Relaxed point defects in Cd5TeSe4 (R3m)

Each is one defect in a periodic cell, named by the atoms that it adds and removes. Nearby atoms may have rearranged, and its site needn't be the most stable one. Unless it was free, the lattice is the bulk crystal's, which may come from another functional.

One Se vacancy (Cd40Se31Te8, charge +2), relaxed in r2SCAN+rVV10:
79
Lattice="-8.7464 0 0 -4.3732 -7.5746 0 -4.3732 -2.5249 35.7026" pbc="T T T"
Te -13.36 -7.724 2.683
Te -8.951 -7.225 2.707
Te -10.753 -4.125 2.726
Te -6.329 -3.662 2.754
Cd -3.907 -2.233 2.945
Cd -6.602 -6.18 3.762
Cd -8.643 -2.634 3.765
Cd -11.328 -6.533 4.036
Se -6.648 -6.293 6.456
Se -8.779 -2.626 6.462
Se -10.995 -6.37 6.634
Cd -8.768 -5.07 7.539
Cd -1.8 -1.04 7.548
Cd -4.482 -5.518 7.745
Cd -7.022 -1.146 7.747
Te -2.144 -1.237 10.24
Te -8.763 -5.068 10.267
Te -4.383 -4.934 10.384
Te -6.477 -1.326 10.39
Cd -13.03 -7.508 11.473
Cd -8.647 -7.528 11.503
Cd -10.836 -3.717 11.495
Cd -6.652 -3.833 11.587
Se -13.116 -7.578 14.045
Se -8.731 -7.581 14.059
Se -10.924 -3.779 14.052
Se -6.562 -3.797 14.133
Cd -10.908 -6.296 14.935
Cd -6.528 -6.318 14.98
Cd -8.733 -2.497 14.976
Cd -4.338 -2.507 14.962
Se -10.924 -6.313 17.521
Se -4.368 -2.53 17.544
Se -6.553 -6.325 17.561
Se -8.747 -2.522 17.557
Cd -15.29 -8.83 18.424
Cd -10.908 -8.818 18.395
Cd -13.09 -5.04 18.397
Cd -8.723 -5.037 18.399
Se -15.305 -8.843 21.023
Se -10.929 -8.838 20.998
Se -13.114 -5.054 21
Se -8.743 -5.053 21.002
Cd -13.095 -7.561 21.84
Cd -8.729 -7.559 21.842
Cd -10.911 -3.781 21.844
Cd -6.537 -3.773 21.831
Se -13.119 -7.578 24.462
Se -8.748 -7.57 24.463
Se -10.929 -3.796 24.466
Se -6.557 -3.788 24.454
Cd -10.92 -6.304 25.28
Cd -6.541 -6.296 25.264
Cd -8.726 -2.514 25.266
Cd -4.351 -2.509 25.25
Se -10.94 -6.32 27.926
Se -6.562 -6.313 27.91
Se -8.746 -2.531 27.912
Se -4.37 -2.523 27.895
Cd -15.29 -8.825 28.684
Cd -10.911 -8.838 28.69
Cd -13.11 -5.026 28.682
Cd -8.732 -5.04 28.694
Se -10.941 -8.875 31.359
Se -15.322 -8.841 31.354
Se -8.78 -5.07 31.364
Se -13.156 -5.024 31.352
Cd -13.104 -7.549 32.023
Cd -8.753 -7.581 32.114
Cd -10.942 -3.777 32.109
Cd -6.596 -3.801 32.155
Se -13.115 -7.567 34.713
Se -8.786 -7.599 34.808
Se -10.965 -3.817 34.803
Se -6.628 -3.834 34.862
Cd -13.17 -10.051 35.493
Cd -15.298 -6.381 35.513
Cd -4.393 -2.541 35.507
Cd -10.959 -6.326 35.593

One Se vacancy (Cd40Se31Te8, charge -2), relaxed in r2SCAN+rVV10:
79
Lattice="-8.7464 0 0 -4.3732 -7.5746 0 -4.3732 -2.5249 35.7026" pbc="T T T"
Cd -4.382 -7.565 0.15
Cd -6.569 -3.786 0.189
Cd -2.215 -3.765 0.261
Cd -4.379 -0.045 0.272
Te -13.055 -7.496 2.918
Te -6.674 -3.831 2.96
Te -2.484 -3.651 3.036
Te -4.388 -0.401 3.042
Cd -6.648 -6.415 3.953
Cd -10.68 -6.199 3.966
Cd -8.886 -2.478 3.951
Cd -4.682 -2.749 4.852
Se -11.038 -6.394 6.579
Se -6.622 -6.284 6.598
Se -8.727 -2.578 6.595
Cd -4.35 -4.633 6.896
Cd -6.125 -1.466 6.903
Cd -8.898 -5.127 7.413
Cd -1.894 -1.098 7.525
Te -4.344 -4.957 9.82
Te -6.478 -1.286 9.823
Te -8.717 -5.042 10.253
Te -2.152 -1.243 10.303
Cd -12.922 -7.446 11.039
Cd -6.431 -3.708 11.176
Cd -8.826 -7.6 11.266
Cd -10.981 -3.84 11.264
Se -13.074 -7.546 13.732
Se -6.544 -3.78 13.828
Se -8.755 -7.588 13.918
Se -10.943 -3.796 13.917
Cd -6.499 -6.309 14.657
Cd -8.715 -2.464 14.654
Cd -10.93 -6.311 14.761
Cd -4.368 -2.524 14.763
Se -6.553 -6.318 17.335
Se -8.745 -2.519 17.334
Se -10.938 -6.319 17.422
Se -4.381 -2.535 17.425
Cd -15.28 -8.82 18.228
Cd -8.714 -5.028 18.216
Cd -10.934 -8.834 18.261
Cd -13.118 -5.052 18.262
Se -15.314 -8.844 20.893
Se -10.947 -8.849 20.923
Se -13.134 -5.061 20.924
Se -8.752 -5.055 20.887
Cd -13.117 -7.572 21.774
Cd -8.738 -7.564 21.757
Cd -10.922 -3.781 21.758
Cd -6.558 -3.785 21.777
Se -13.128 -7.582 24.434
Se -8.754 -7.586 24.425
Se -10.944 -3.794 24.426
Se -6.568 -3.794 24.439
Cd -10.922 -6.305 25.291
Cd -6.554 -6.307 25.29
Cd -8.741 -2.518 25.289
Cd -4.364 -2.518 25.306
Se -6.566 -6.322 27.949
Se -8.757 -2.526 27.948
Se -10.942 -6.319 27.952
Se -4.39 -2.538 27.97
Cd -15.301 -8.83 28.824
Cd -10.932 -8.824 28.838
Cd -13.11 -5.052 28.84
Cd -8.734 -5.038 28.806
Se -15.318 -8.843 31.471
Se -10.96 -8.834 31.489
Se -13.126 -5.082 31.491
Se -8.75 -5.049 31.452
Cd -8.739 -7.554 32.34
Cd -10.918 -3.781 32.345
Cd -6.543 -3.777 32.349
Cd -13.131 -7.58 32.429
Se -8.774 -7.57 34.966
Se -10.956 -3.809 34.971
Se -6.586 -3.803 34.977
Se -13.177 -7.622 35.067

One Se vacancy (Cd40Se31Te8, charge +1, atomic moments summing to 0.4 μB), relaxed in r2SCAN+rVV10:
79
Lattice="-8.7464 0 0 -4.3732 -7.5746 0 -4.3732 -2.5249 35.7026" pbc="T T T"
Cd -6.575 -3.795 0.004
Te -13.33 -7.714 2.767
Te -8.899 -7.232 2.757
Te -10.725 -4.077 2.77
Te -6.331 -3.661 2.838
Cd -3.915 -2.245 3.162
Cd -6.571 -6.175 3.909
Cd -8.623 -2.614 3.933
Cd -11.275 -6.495 4.086
Se -6.625 -6.369 6.543
Se -8.823 -2.552 6.565
Se -10.971 -6.353 6.66
Cd -2.367 -1.361 7.353
Cd -8.736 -5.044 7.503
Cd -4.458 -5.286 7.595
Cd -6.737 -1.264 7.576
Te -2.143 -1.231 10.158
Te -8.792 -5.088 10.266
Te -4.382 -4.964 10.316
Te -6.504 -1.314 10.317
Cd -8.653 -7.589 11.433
Cd -13.058 -7.528 11.383
Cd -10.882 -3.686 11.422
Cd -6.636 -3.825 11.49
Se -13.114 -7.573 13.994
Se -8.735 -7.578 14.024
Se -10.926 -3.778 14.014
Se -6.56 -3.794 14.072
Cd -10.912 -6.294 14.865
Cd -6.526 -6.314 14.9
Cd -8.73 -2.492 14.894
Cd -4.341 -2.507 14.892
Se -10.926 -6.31 17.481
Se -6.551 -6.321 17.511
Se -8.746 -2.519 17.506
Se -4.368 -2.528 17.504
Cd -10.909 -8.815 18.341
Cd -13.091 -5.039 18.347
Cd -8.723 -5.034 18.337
Cd -15.288 -8.827 18.367
Se -15.304 -8.841 20.989
Se -10.93 -8.836 20.967
Se -13.115 -5.054 20.972
Se -8.743 -5.052 20.963
Cd -13.096 -7.561 21.818
Cd -8.729 -7.558 21.812
Cd -10.91 -3.78 21.814
Cd -6.539 -3.773 21.803
Se -8.746 -7.571 24.448
Se -6.556 -3.788 24.441
Se -13.118 -7.58 24.454
Se -10.928 -3.796 24.45
Cd -10.917 -6.303 25.28
Cd -6.541 -6.296 25.269
Cd -8.725 -2.516 25.272
Cd -4.349 -2.509 25.258
Se -10.936 -6.315 27.929
Se -6.561 -6.31 27.918
Se -8.744 -2.529 27.922
Se -4.365 -2.52 27.905
Cd -15.285 -8.82 28.726
Cd -10.907 -8.83 28.721
Cd -13.106 -5.024 28.718
Cd -8.729 -5.037 28.733
Se -10.936 -8.873 31.38
Se -15.316 -8.837 31.387
Se -8.78 -5.068 31.394
Se -13.154 -5.027 31.377
Cd -13.093 -7.548 32.109
Cd -8.75 -7.579 32.186
Cd -10.944 -3.773 32.18
Cd -6.592 -3.798 32.221
Se -13.104 -7.564 34.775
Se -8.781 -7.596 34.86
Se -10.961 -3.813 34.853
Se -6.613 -3.824 34.897
Cd -13.157 -10.055 35.595
Cd -15.292 -6.367 35.607
Cd -4.382 -2.534 35.631

One Se vacancy (Cd40Se31Te8, charge -1, atomic moments summing to 0.5 μB), relaxed in r2SCAN+rVV10:
79
Lattice="-8.7464 0 0 -4.3732 -7.5746 0 -4.3732 -2.5249 35.7026" pbc="T T T"
Cd -4.391 -7.57 0.142
Cd -6.575 -3.789 0.187
Cd -2.231 -3.77 0.258
Cd -4.389 -0.057 0.262
Te -13.06 -7.509 2.912
Te -6.681 -3.84 2.963
Te -2.494 -3.657 3.044
Te -4.394 -0.393 3.044
Cd -6.645 -6.424 3.942
Cd -8.895 -2.485 3.942
Cd -10.694 -6.204 3.956
Cd -4.68 -2.738 4.825
Se -11.047 -6.4 6.574
Se -6.622 -6.263 6.591
Se -8.715 -2.592 6.591
Cd -4.368 -4.628 6.911
Cd -6.14 -1.488 6.921
Cd -8.909 -5.134 7.425
Cd -1.8 -1.042 7.555
Te -4.344 -4.945 9.835
Te -6.47 -1.291 9.84
Te -8.714 -5.039 10.262
Te -2.141 -1.238 10.316
Cd -12.915 -7.441 11.038
Cd -6.435 -3.71 11.187
Cd -8.817 -7.595 11.272
Cd -10.972 -3.833 11.271
Se -13.067 -7.542 13.74
Se -6.538 -3.777 13.841
Se -8.749 -7.587 13.929
Se -10.938 -3.792 13.927
Cd -6.496 -6.306 14.654
Cd -8.711 -2.463 14.652
Cd -10.923 -6.307 14.761
Cd -4.362 -2.52 14.765
Se -6.55 -6.317 17.337
Se -8.743 -2.517 17.335
Se -10.937 -6.318 17.425
Se -4.379 -2.533 17.429
Cd -15.278 -8.819 18.223
Cd -8.712 -5.027 18.209
Cd -10.931 -8.833 18.258
Cd -13.116 -5.05 18.259
Se -15.313 -8.844 20.889
Se -10.947 -8.849 20.92
Se -13.134 -5.061 20.921
Se -8.751 -5.055 20.88
Cd -13.116 -7.571 21.773
Cd -8.736 -7.563 21.753
Cd -10.921 -3.78 21.753
Cd -6.557 -3.784 21.776
Se -13.13 -7.583 24.428
Se -8.756 -7.586 24.416
Se -10.945 -3.794 24.416
Se -6.57 -3.796 24.432
Cd -10.922 -6.304 25.292
Cd -6.554 -6.307 25.294
Cd -8.741 -2.517 25.293
Cd -4.364 -2.517 25.307
Se -10.944 -6.32 27.942
Se -6.568 -6.323 27.942
Se -8.759 -2.527 27.941
Se -4.391 -2.539 27.96
Cd -15.301 -8.83 28.829
Cd -10.933 -8.824 28.841
Cd -13.111 -5.052 28.845
Cd -8.736 -5.038 28.809
Se -8.753 -5.051 31.444
Se -15.322 -8.845 31.466
Se -10.965 -8.835 31.482
Se -13.131 -5.086 31.486
Cd -8.742 -7.555 32.339
Cd -10.921 -3.783 32.343
Cd -6.546 -3.777 32.348
Cd -13.134 -7.583 32.438
Se -8.783 -7.576 34.962
Se -10.965 -3.814 34.965
Se -6.594 -3.81 34.974
Se -13.188 -7.627 35.074

One Te vacancy (Cd40Se32Te7, charge +2), relaxed in r2SCAN+rVV10:
79
Lattice="-8.7464 0 0 -4.3732 -7.5746 0 -4.3732 -2.5249 35.7026" pbc="T T T"
Te -8.745 -7.688 2.737
Te -6.542 -3.801 2.743
Te -11.009 -3.703 2.735
Cd -6.919 -6.152 4.143
Cd -10.547 -6.074 4.063
Cd -8.757 -2.913 4.148
Cd -4.422 -2.556 4.117
Se -10.921 -6.299 6.585
Se -6.518 -6.309 6.647
Se -8.721 -2.486 6.651
Se -4.361 -2.517 6.666
Cd -8.708 -5.021 7.599
Cd -4.308 -5.006 7.579
Cd -6.492 -1.211 7.577
Cd -2.172 -1.246 7.576
Te -4.367 -5.075 10.306
Te -8.739 -5.048 10.322
Te -2.188 -1.269 10.308
Te -6.572 -1.245 10.305
Cd -13.119 -7.572 11.496
Cd -8.732 -7.568 11.465
Cd -10.926 -3.778 11.467
Cd -6.521 -3.759 11.452
Se -8.756 -7.585 14.042
Se -10.944 -3.797 14.044
Se -6.569 -3.796 14.033
Se -13.13 -7.586 14.067
Cd -10.919 -6.304 14.91
Cd -6.556 -6.301 14.911
Cd -8.736 -2.527 14.913
Cd -4.366 -2.519 14.907
Se -10.944 -6.323 17.516
Se -6.572 -6.321 17.516
Se -8.757 -2.538 17.517
Se -4.384 -2.535 17.512
Cd -15.3 -8.832 18.347
Cd -13.113 -5.044 18.35
Cd -10.926 -8.833 18.351
Cd -8.741 -5.047 18.356
Se -15.318 -8.847 20.975
Se -10.942 -8.847 20.978
Se -13.13 -5.057 20.977
Se -8.757 -5.059 20.982
Cd -13.114 -7.569 21.78
Cd -8.739 -7.569 21.788
Cd -10.926 -3.781 21.787
Cd -6.553 -3.782 21.79
Se -13.126 -7.581 24.43
Se -8.75 -7.576 24.438
Se -10.934 -3.792 24.437
Se -6.566 -3.793 24.44
Cd -10.926 -6.304 25.211
Cd -6.545 -6.304 25.219
Cd -8.734 -2.512 25.219
Cd -4.36 -2.514 25.204
Se -10.944 -6.319 27.885
Se -6.555 -6.322 27.895
Se -8.753 -2.516 27.896
Se -4.378 -2.528 27.879
Cd -10.913 -8.827 28.647
Cd -13.105 -5.032 28.645
Cd -8.736 -5.039 28.595
Cd -15.307 -8.832 28.658
Se -8.772 -5.067 31.299
Se -13.135 -5.043 31.35
Se -15.343 -8.859 31.363
Se -10.936 -8.851 31.351
Cd -13.127 -7.572 32.013
Cd -6.594 -3.8 32.048
Cd -8.752 -7.547 32.099
Cd -10.913 -3.802 32.095
Se -13.154 -7.602 34.733
Se -8.772 -7.529 34.841
Se -10.91 -3.839 34.834
Se -6.6 -3.816 34.78
Cd -4.368 -2.519 35.019
Cd -13.107 -10.058 35.564
Cd -11.014 -6.357 35.575
Cd -15.257 -6.322 35.566

One Te vacancy (Cd40Se32Te7, charge -2), relaxed in r2SCAN+rVV10:
79
Lattice="-8.7464 0 0 -4.3732 -7.5746 0 -4.3732 -2.5249 35.7026" pbc="T T T"
Cd -11.009 -3.923 0.189
Cd -6.432 -3.877 0.229
Cd -4.379 -0.034 0.255
Cd -8.74 -0.432 0.622
Te -8.805 -7.278 3.049
Te -10.877 -3.766 2.978
Te -6.673 -3.773 2.994
Cd -8.747 -1.684 3.151
Cd -11.624 -6.431 3.816
Cd -5.871 -6.442 3.805
Cd -4.397 -2.379 3.775
Se -8.745 -2.319 6.077
Se -6.546 -6.28 6.453
Se -10.951 -6.227 6.469
Se -4.397 -2.49 6.504
Cd -8.706 -4.828 6.946
Cd -6.604 -1.192 7.23
Cd -2.132 -1.244 7.211
Cd -4.377 -5.001 7.354
Te -8.764 -4.968 9.911
Te -2.177 -1.273 10.072
Te -6.56 -1.232 10.106
Te -4.406 -5.036 10.21
Cd -8.706 -7.458 11.112
Cd -10.891 -3.783 11.23
Cd -6.629 -3.75 11.233
Cd -13.12 -7.583 11.265
Se -8.748 -7.553 13.802
Se -13.131 -7.581 13.926
Se -10.932 -3.789 13.891
Se -6.579 -3.782 13.898
Cd -10.905 -6.306 14.729
Cd -6.566 -6.297 14.74
Cd -4.362 -2.482 14.695
Cd -8.741 -2.517 14.769
Se -10.932 -6.317 17.399
Se -6.566 -6.315 17.409
Se -8.752 -2.53 17.433
Se -4.378 -2.52 17.372
Cd -15.302 -8.825 18.281
Cd -10.912 -8.825 18.277
Cd -13.102 -5.029 18.26
Cd -8.733 -5.044 18.288
Se -15.314 -8.844 20.94
Se -10.936 -8.844 20.936
Se -13.124 -5.056 20.924
Se -8.752 -5.057 20.946
Cd -13.107 -7.564 21.816
Cd -8.735 -7.567 21.822
Cd -10.924 -3.779 21.819
Cd -6.544 -3.779 21.818
Se -13.12 -7.593 24.467
Se -8.749 -7.58 24.47
Se -10.934 -3.798 24.469
Se -6.562 -3.797 24.469
Cd -4.355 -2.516 25.35
Cd -10.92 -6.306 25.359
Cd -6.539 -6.306 25.353
Cd -8.73 -2.524 25.371
Se -10.946 -6.344 27.995
Se -6.561 -6.342 27.989
Se -8.754 -2.582 28.012
Se -4.38 -2.545 27.987
Cd -10.926 -8.853 28.89
Cd -15.291 -8.847 28.893
Cd -13.109 -5.053 28.887
Cd -8.735 -5.097 28.926
Se -15.312 -8.895 31.518
Se -10.946 -8.909 31.516
Se -8.743 -5.199 31.55
Se -13.123 -5.079 31.51
Cd -13.104 -7.596 32.404
Cd -10.882 -3.834 32.409
Cd -6.568 -3.841 32.435
Cd -8.744 -7.701 32.544
Se -13.114 -7.612 35.011
Se -10.902 -3.889 35.02
Se -6.626 -3.908 35.044
Se -8.75 -7.96 35.164

One Te vacancy (Cd40Se32Te7, charge +1, atomic moments summing to 0.3 μB), relaxed in r2SCAN+rVV10:
79
Lattice="-8.7464 0 0 -4.3732 -7.5746 0 -4.3732 -2.5249 35.7026" pbc="T T T"
Cd -8.744 -7.543 0.013
Cd -10.898 -3.799 0.014
Cd -6.633 -3.829 0.037
Te -8.762 -7.595 2.838
Te -10.949 -3.784 2.837
Te -6.592 -3.825 2.842
Cd -11.018 -6.355 3.95
Cd -6.493 -6.389 3.992
Cd -4.403 -2.543 4.026
Cd -8.758 -2.448 3.994
Se -10.92 -6.301 6.565
Se -6.512 -6.318 6.592
Se -8.726 -2.475 6.592
Se -4.362 -2.519 6.62
Cd -8.699 -5.013 7.454
Cd -4.317 -5.024 7.509
Cd -6.509 -1.214 7.509
Cd -2.163 -1.242 7.519
Te -8.732 -5.041 10.239
Te -4.367 -5.059 10.279
Te -6.562 -1.251 10.278
Te -2.194 -1.273 10.286
Cd -13.116 -7.569 11.43
Cd -8.733 -7.541 11.416
Cd -10.904 -3.791 11.421
Cd -6.535 -3.766 11.405
Se -13.126 -7.583 14.031
Se -8.752 -7.578 14.02
Se -10.936 -3.798 14.024
Se -6.566 -3.794 14.01
Cd -10.92 -6.305 14.874
Cd -6.548 -6.299 14.867
Cd -8.731 -2.52 14.868
Cd -4.362 -2.516 14.861
Se -10.941 -6.321 17.498
Se -6.567 -6.318 17.492
Se -8.753 -2.534 17.493
Se -4.381 -2.533 17.488
Cd -15.296 -8.829 18.32
Cd -10.922 -8.832 18.327
Cd -13.11 -5.041 18.326
Cd -8.736 -5.043 18.325
Se -15.312 -8.844 20.957
Se -10.938 -8.846 20.964
Se -13.126 -5.054 20.963
Se -8.752 -5.056 20.962
Cd -13.108 -7.566 21.777
Cd -8.734 -7.566 21.781
Cd -10.921 -3.778 21.781
Cd -6.55 -3.78 21.788
Se -13.118 -7.576 24.428
Se -8.745 -7.575 24.433
Se -10.931 -3.788 24.433
Se -6.561 -3.79 24.439
Cd -10.916 -6.299 25.238
Cd -6.539 -6.301 25.244
Cd -8.729 -2.508 25.243
Cd -4.355 -2.511 25.238
Se -10.943 -6.316 27.9
Se -6.559 -6.323 27.906
Se -8.756 -2.517 27.906
Se -4.383 -2.529 27.9
Cd -15.307 -8.831 28.708
Cd -10.92 -8.824 28.701
Cd -13.108 -5.035 28.701
Cd -8.733 -5.036 28.656
Se -8.775 -5.065 31.334
Se -15.351 -8.863 31.385
Se -10.956 -8.855 31.377
Se -13.149 -5.06 31.376
Cd -13.14 -7.581 32.134
Cd -6.593 -3.8 32.145
Cd -8.766 -7.553 32.16
Cd -10.929 -3.809 32.16
Se -13.157 -7.603 34.813
Se -6.6 -3.815 34.844
Se -8.78 -7.526 34.864
Se -10.913 -3.848 34.863
Cd -4.363 -2.515 35.173

One Te vacancy (Cd40Se32Te7, charge -1, atomic moments summing to 0.5 μB), relaxed in r2SCAN+rVV10:
79
Lattice="-8.7464 0 0 -4.3732 -7.5746 0 -4.3732 -2.5249 35.7026" pbc="T T T"
Cd -10.991 -3.934 0.178
Cd -6.454 -3.896 0.226
Cd -4.373 -0.049 0.221
Cd -8.744 -0.376 0.585
Te -8.782 -7.312 3.019
Te -10.875 -3.751 2.968
Te -6.696 -3.766 2.993
Cd -8.761 -1.669 3.269
Cd -5.95 -6.452 3.776
Cd -11.515 -6.434 3.789
Cd -4.41 -2.402 3.807
Se -8.749 -2.296 6.103
Se -6.539 -6.265 6.422
Se -10.966 -6.219 6.451
Se -4.402 -2.475 6.514
Cd -8.714 -4.82 6.933
Cd -2.144 -1.219 7.235
Cd -6.6 -1.172 7.266
Cd -4.383 -4.984 7.371
Te -8.763 -4.961 9.892
Te -2.177 -1.259 10.083
Te -6.562 -1.222 10.127
Te -4.406 -5.034 10.216
Cd -8.707 -7.441 11.118
Cd -10.886 -3.778 11.224
Cd -6.63 -3.749 11.233
Cd -13.122 -7.576 11.282
Se -8.745 -7.543 13.808
Se -13.128 -7.575 13.941
Se -10.925 -3.784 13.887
Se -6.576 -3.776 13.9
Cd -10.902 -6.298 14.733
Cd -6.563 -6.288 14.745
Cd -4.354 -2.477 14.686
Cd -8.737 -2.513 14.772
Se -10.928 -6.314 17.405
Se -6.563 -6.311 17.417
Se -8.749 -2.527 17.438
Se -4.373 -2.517 17.369
Cd -15.298 -8.822 18.28
Cd -10.906 -8.823 18.275
Cd -13.098 -5.024 18.26
Cd -8.73 -5.04 18.289
Se -15.313 -8.844 20.941
Se -10.935 -8.845 20.936
Se -13.123 -5.057 20.925
Se -8.751 -5.059 20.947
Cd -13.105 -7.564 21.817
Cd -8.734 -7.567 21.822
Cd -10.922 -3.779 21.818
Cd -6.543 -3.779 21.816
Se -13.123 -7.596 24.47
Se -8.75 -7.586 24.469
Se -10.935 -3.804 24.467
Se -6.563 -3.803 24.466
Cd -4.356 -2.522 25.345
Cd -10.918 -6.31 25.358
Cd -6.542 -6.309 25.357
Cd -8.73 -2.529 25.368
Se -10.943 -6.353 27.995
Se -6.569 -6.352 27.995
Se -8.756 -2.592 28.01
Se -4.379 -2.558 27.98
Cd -15.293 -8.861 28.885
Cd -10.924 -8.865 28.877
Cd -13.11 -5.065 28.877
Cd -8.737 -5.1 28.936
Se -15.313 -8.912 31.514
Se -10.944 -8.924 31.506
Se -13.126 -5.099 31.502
Se -8.752 -5.2 31.569
Cd -13.103 -7.615 32.383
Cd -6.559 -3.852 32.424
Cd -10.905 -3.843 32.415
Cd -8.744 -7.718 32.519
Se -13.114 -7.631 34.995
Se -10.921 -3.899 35.039
Se -6.603 -3.915 35.046
Se -8.752 -7.94 35.154

One Cd vacancy (Cd39Se32Te8, charge -2), relaxed in r2SCAN+rVV10:
79
Lattice="-8.7464 0 0 -4.3732 -7.5746 0 -4.3732 -2.5249 35.7026" pbc="T T T"
Cd -13.098 -7.547 0.153
Cd -6.609 -3.802 0.27
Cd -10.913 -3.749 0.337
Cd -8.713 -7.589 0.351
Te -13.042 -7.493 2.913
Te -6.49 -3.732 3.001
Te -2.539 -3.539 3.047
Te -4.33 -0.518 3.055
Cd -10.575 -6.134 3.656
Cd -6.688 -6.338 3.794
Cd -8.82 -2.55 3.807
Se -4.392 -2.537 6.27
Se -10.947 -6.329 6.423
Se -6.565 -6.34 6.515
Se -8.771 -2.522 6.526
Cd -8.762 -5.063 7.239
Cd -4.346 -4.961 7.172
Cd -6.474 -1.286 7.18
Cd -2.288 -1.316 7.229
Te -8.763 -5.064 10.149
Te -4.388 -5.065 10.093
Te -6.576 -1.272 10.098
Te -2.208 -1.279 10.141
Cd -13.118 -7.571 11.22
Cd -8.76 -7.585 11.238
Cd -10.95 -3.795 11.235
Cd -6.547 -3.779 11.218
Se -13.128 -7.583 13.916
Se -8.758 -7.584 13.93
Se -10.944 -3.798 13.928
Se -6.568 -3.795 13.914
Cd -10.928 -6.307 14.747
Cd -6.551 -6.305 14.74
Cd -8.738 -2.518 14.739
Cd -4.367 -2.52 14.746
Se -10.937 -6.317 17.432
Se -6.563 -6.316 17.426
Se -8.749 -2.53 17.426
Se -4.377 -2.53 17.431
Cd -15.29 -8.826 18.271
Cd -10.919 -8.827 18.273
Cd -13.106 -5.039 18.273
Cd -8.731 -5.039 18.274
Se -15.315 -8.845 20.932
Se -10.94 -8.845 20.933
Se -13.127 -5.056 20.933
Se -8.755 -5.058 20.935
Cd -13.11 -7.566 21.791
Cd -8.736 -7.568 21.801
Cd -10.924 -3.779 21.801
Cd -6.55 -3.779 21.797
Se -13.125 -7.58 24.432
Se -8.753 -7.586 24.443
Se -10.942 -3.792 24.442
Se -6.565 -3.793 24.438
Cd -10.921 -6.303 25.323
Cd -6.546 -6.303 25.318
Cd -8.733 -2.513 25.317
Cd -4.363 -2.518 25.342
Se -10.938 -6.317 27.946
Se -6.561 -6.319 27.942
Se -8.752 -2.522 27.941
Se -4.385 -2.536 27.966
Cd -8.728 -5.033 28.839
Cd -15.294 -8.825 28.857
Cd -10.924 -8.819 28.872
Cd -13.104 -5.048 28.875
Se -8.741 -5.042 31.442
Se -15.318 -8.842 31.462
Se -10.946 -8.824 31.478
Se -13.115 -5.074 31.481
Cd -13.122 -7.576 32.442
Cd -8.726 -7.541 32.397
Cd -10.904 -3.774 32.396
Cd -6.532 -3.766 32.381
Se -13.177 -7.623 35.037
Se -8.766 -7.537 34.981
Se -10.925 -3.814 34.98
Se -6.562 -3.792 34.967

One interstitial Se atom (Cd40Se33Te8, charge -2), loosely relaxed in r2SCAN+rVV10:
81
Lattice="-8.7464 0 0 -4.3732 -7.5746 0 -4.3732 -2.5249 35.7026" pbc="T T T"
Cd -13.091 -7.562 0.079
Cd -6.511 -3.769 0.073
Te -8.536 -7.742 2.613
Te -2.228 -3.414 2.579
Te -12.915 -7.46 2.836
Te -6.641 -3.871 2.863
Cd -10.499 -5.98 3.343
Cd -6.47 -6.416 4.011
Cd -4.487 -2.572 4.044
Cd -8.74 -2.409 3.996
Se -10.671 -6.195 5.881
Se -6.532 -6.295 6.61
Se -8.687 -2.568 6.595
Se -4.309 -2.516 6.628
Cd -4.192 -5.089 7.296
Cd -6.486 -1.112 7.262
Cd -8.801 -5.118 7.416
Cd -2.039 -1.215 7.486
Se -11.796 -6.84 8.783
Te -9.028 -5.245 10.314
Te -2.173 -1.253 10.277
Te -4.885 -4.772 10.582
Te -6.587 -1.885 10.594
Cd -12.941 -7.482 11.145
Cd -8.894 -7.817 11.372
Cd -11.177 -3.794 11.353
Cd -7.159 -4.171 12.063
Se -13.132 -7.56 13.91
Se -8.77 -7.624 14.038
Se -10.969 -3.779 14.02
Se -6.721 -3.885 14.59
Cd -10.95 -6.31 14.801
Cd -4.422 -2.563 14.82
Cd -8.882 -2.379 14.945
Cd -6.531 -6.503 14.973
Se -10.952 -6.319 17.469
Se -4.416 -2.553 17.509
Se -6.584 -6.407 17.627
Se -8.83 -2.502 17.606
Cd -10.95 -8.824 18.3
Cd -13.125 -5.065 18.306
Cd -8.744 -5.044 18.293
Cd -11.015 -1.319 18.463
Se -10.952 -8.843 20.959
Se -13.136 -5.067 20.965
Se -8.764 -5.063 20.965
Se -15.342 -8.869 21.093
Cd -13.116 -7.572 21.79
Cd -8.771 -7.556 21.81
Cd -10.932 -3.827 21.82
Cd -6.56 -3.782 21.775
Se -13.128 -7.578 24.439
Se -6.567 -3.789 24.427
Se -8.755 -7.578 24.455
Se -10.938 -3.798 24.462
Cd -10.927 -6.309 25.257
Cd -6.55 -6.297 25.262
Cd -8.734 -2.514 25.26
Cd -4.364 -2.517 25.258
Se -10.913 -6.299 27.888
Se -6.552 -6.315 27.905
Se -8.744 -2.519 27.903
Se -4.363 -2.52 27.898
Cd -10.908 -8.808 28.692
Cd -13.086 -5.036 28.702
Cd -8.716 -5.029 28.734
Cd -15.284 -8.822 28.753
Se -10.921 -8.787 31.317
Se -13.079 -5.061 31.327
Se -15.3 -8.84 31.389
Se -8.731 -5.041 31.367
Cd -6.495 -3.737 32.068
Cd -13.093 -7.555 32.212
Cd -8.722 -7.55 32.226
Cd -10.904 -3.78 32.235
Se -6.472 -3.725 34.672
Se -13.09 -7.563 34.831
Se -8.738 -7.578 34.851
Se -10.927 -3.8 34.859
Cd -6.53 -6.22 35.53
Cd -8.662 -2.544 35.564
